Relaxed crystal structures

CuMg3O4 (I4/mmm), relaxed in r2SCAN:
{"group": "I4/mmm", "cell": {"a": 4.22, "c": 8.344}, "sites": [["Cu", "2a", 0, 0, 0], ["Mg", "2b", 0, 0, 0.5], ["Mg", "4d", 0, 0.5, 0.25], ["O", "4c", 0, 0.5, 0], ["O", "4e", 0, 0, 0.2512]]}

CuMg3O4 (I4/mcm), relaxed in r2SCAN:
{"group": "I4/mcm", "cell": {"a": 5.995, "c": 8.304}, "sites": [["Cu", "4d", 0, 0.5, 0], ["Mg", "4c", 0, 0, 0], ["Mg", "8e", 0.25, 0.25, 0.25], ["O", "4a", 0, 0, 0.25], ["O", "4b", 0, 0.5, 0.25], ["O", "8h", 0.2309, 0.7309, 0]]}
